Relaxed crystal structures

Ta3Ru5 (Cmmm), relaxed in r2SCAN:
{"group": "Cmmm", "cell": {"a": 8.306, "b": 6.996, "c": 4.179}, "sites": [["Ta", "2a", 0, 0, 0], ["Ta", "4h", 0.2877, 0, 0.5], ["Ru", "2b", 0.5, 0, 0], ["Ru", "4e", 0.25, 0.25, 0], ["Ru", "4j", 0, 0.217, 0.5]]}

Ta3Ru5 (Pbam), relaxed in r2SCAN:
{"group": "Pbam", "cell": {"a": 5.407, "b": 10.481, "c": 4.298}, "sites": [["Ta", "2a", 0, 0, 0], ["Ta", "4h", 0.1507, 0.3578, 0.5], ["Ru", "2c", 0, 0.5, 0], ["Ru", "4g", 0.1276, 0.7642, 0], ["Ru", "4h", 0.1742, 0.1082, 0.5]]}

Ta2Ru3 (Pnma), relaxed in r2SCAN:
{"group": "Pnma", "cell": {"a": 5.418, "b": 4.331, "c": 13.117}, "sites": [["Ta", "4c", 0.8291, 0.25, 0.0524], ["Ta", "4c", 0.4828, 0.75, 0.1645], ["Ru", "4c", 0.3382, 0.25, 0.0491], ["Ru", "4c", 1.0017, 0.75, 0.1359], ["Ru", "4c", 0.7019, 0.25, 0.2365]]}

TaRu (P2/m), relaxed in r2SCAN:
{"group": "P2/m", "cell": {"a": 5.434, "b": 4.361, "c": 8.031, "beta": 97.3}, "sites": [["Ta", "1a", 0, 0, 0], ["Ta", "1f", 0, 0.5, 0.5], ["Ta", "2m", 0.7242, 0, 0.3518], ["Ta", "2n", 0.3734, 0.5, 0.1754], ["Ru", "1d", 0.5, 0, 0], ["Ru", "1h", 0.5, 0.5, 0.5], ["Ru", "2m", 0.2072, 0, 0.3087], ["Ru", "2n", 0.8592, 0.5, 0.1511]]}

TaRu (P2/m), relaxed in r2SCAN:
{"group": "P2/m", "cell": {"a": 6.98, "b": 3.07, "c": 9.056, "beta": 102.52}, "sites": [["Ta", "1a", 0, 0, 0], ["Ta", "1c", 0, 0, 0.5], ["Ta", "2m", 0.294, 0, 0.3499], ["Ta", "2m", 0.3538, 0, 0.8333], ["Ru", "2n", 0.0353, 0.5, 0.7736], ["Ru", "2n", 0.3246, 0.5, 0.0835], ["Ru", "2n", 0.3691, 0.5, 0.6066]]}

Ta2Ru3 (Pnma), relaxed in revTPSS:
{"group": "Pnma", "cell": {"a": 5.403, "b": 4.303, "c": 13.047}, "sites": [["Ta", "4c", 0.829, 0.25, 0.0525], ["Ta", "4c", 0.4851, 0.75, 0.1642], ["Ru", "4c", 0.3379, 0.25, 0.0489], ["Ru", "4c", 0.0029, 0.75, 0.1361], ["Ru", "4c", 0.709, 0.25, 0.2388]]}

TaRu (P2/m), relaxed in revTPSS:
{"group": "P2/m", "cell": {"a": 6.952, "b": 3.052, "c": 9.009, "beta": 102.6}, "sites": [["Ta", "1a", 0, 0, 0], ["Ta", "1c", 0, 0, 0.5], ["Ta", "2m", 0.2953, 0, 0.3484], ["Ta", "2m", 0.3533, 0, 0.8335], ["Ru", "2n", 0.0343, 0.5, 0.7724], ["Ru", "2n", 0.3249, 0.5, 0.0839], ["Ru", "2n", 0.3671, 0.5, 0.605]]}

Ta3Ru4 (R-3), relaxed in r2SCAN:
{"group": "R-3", "cell": {"a": 11.75, "c": 5.43}, "sites": [["Ta", "18f", 0.2231, 0.0421, 0.2909], ["Ru", "3a", 0, 0, 0], ["Ru", "3b", 0, 0, 0.5], ["Ru", "18f", 0.2474, 0.0449, 0.8016]]}

Ta3Ru4 (P-1), no spin, relaxed in r2SCAN:
{"group": "P-1", "cell": {"a": 6.765, "b": 7.521, "c": 6.906, "alpha": 116.6, "beta": 114.15, "gamma": 110.63}, "sites": [["Ta", "2i", 0.503, 0.1093, 0.2318], ["Ta", "2i", 0.3025, 0.5845, 0.1584], ["Ta", "2i", 0.0962, 0.2443, 0.4975], ["Ru", "1a", 0, 0, 0], ["Ru", "1h", 0.5, 0.5, 0.5], ["Ru", "2i", 0.046, 0.5957, 0.7659], ["Ru", "2i", 0.8007, 0.0948, 0.6464], ["Ru", "2i", 0.6223, 0.7467, 0.057]]}

Ta4Ru5 (P-1), no spin, relaxed in r2SCAN:
{"group": "P-1", "cell": {"a": 6.783, "b": 7.508, "c": 6.912, "alpha": 117.47, "beta": 113.51, "gamma": 68.91}, "sites": [["Ta", "2i", 0.4045, 0.095, 0.1827], ["Ta", "2i", 0.8808, 0.1956, 0.3843], ["Ta", "2i", 0.7739, 0.4426, 0.8768], ["Ta", "2i", 0.3215, 0.3197, 0.6352], ["Ru", "1a", 0, 0, 0], ["Ru", "1h", 0.5, 0.5, 0.5], ["Ru", "2i", 0.0419, 0.4112, 0.2732], ["Ru", "2i", 0.4036, 0.6958, 0.9549], ["Ru", "2i", 0.8498, 0.8067, 0.1788], ["Ru", "2i", 0.289, 0.9203, 0.405]]}

Ta2Ru3 (P-1), relaxed in r2SCAN:
{"group": "P-1", "cell": {"a": 6.53, "b": 6.586, "c": 4.672, "alpha": 107.63, "beta": 124.94, "gamma": 89.56}, "sites": [["Ta", "2i", 0.3752, 0.1965, 0.0232], ["Ta", "2i", 0.8208, 0.3741, 0.0125], ["Ru", "1a", 0, 0, 0], ["Ru", "1f", 0.5, 0, 0.5], ["Ru", "2i", 0.326, 0.4086, 0.5696], ["Ru", "2i", 0.105, 0.802, 0.5061]]}

Ta3Ru5 (C2/m), no spin, relaxed in r2SCAN:
{"group": "C2/m", "cell": {"a": 8.336, "b": 4.17, "c": 8.258, "beta": 121.87}, "sites": [["Ru", "2a", 0, 0, 0], ["Ta", "2c", 0, 0, 0.5], ["Ta", "4i", 0.5178, 0, 0.2228], ["Ru", "4i", 0.2782, 0, 0.3834], ["Ru", "4i", 0.2249, 0, 0.8686]]}

Ta2Ru3 (I4/mmm), relaxed in r2SCAN:
{"group": "I4/mmm", "cell": {"a": 3.165, "c": 15.589}, "sites": [["Ta", "4e", 0, 0, 0.3941], ["Ru", "2a", 0, 0, 0], ["Ru", "4e", 0, 0, 0.1893]]}

Ta2Ru3 (P2/m), relaxed in r2SCAN:
{"group": "P2/m", "cell": {"a": 5.426, "b": 4.321, "c": 13.268, "beta": 98.29}, "sites": [["Ta", "1a", 0, 0, 0], ["Ta", "2n", 0.6934, 0.5, 0.1126], ["Ta", "2n", 0.2434, 0.5, 0.2825], ["Ta", "2m", 0.6239, 0, 0.3964], ["Ta", "1f", 0, 0.5, 0.5], ["Ru", "1d", 0.5, 0, 0], ["Ru", "2n", 0.2071, 0.5, 0.0862], ["Ru", "2m", 0.9388, 0, 0.1875], ["Ru", "2m", 0.4445, 0, 0.2126], ["Ru", "2n", 0.7739, 0.5, 0.3153], ["Ru", "2m", 0.132, 0, 0.4035], ["Ru", "1h", 0.5, 0.5, 0.5]]}

Ta2Ru3 (C2/m), relaxed in r2SCAN:
{"group": "C2/m", "cell": {"a": 14.281, "b": 4.23, "c": 5.443, "beta": 111.25}, "sites": [["Ta", "4i", 0.5836, 0, 0.8427], ["Ta", "4i", 0.1966, 0, 0.6279], ["Ru", "2a", 0, 0, 0], ["Ru", "2c", 0, 0, 0.5], ["Ru", "4i", 0.2049, 0, 0.1224], ["Ru", "4i", 0.6147, 0, 0.3548]]}
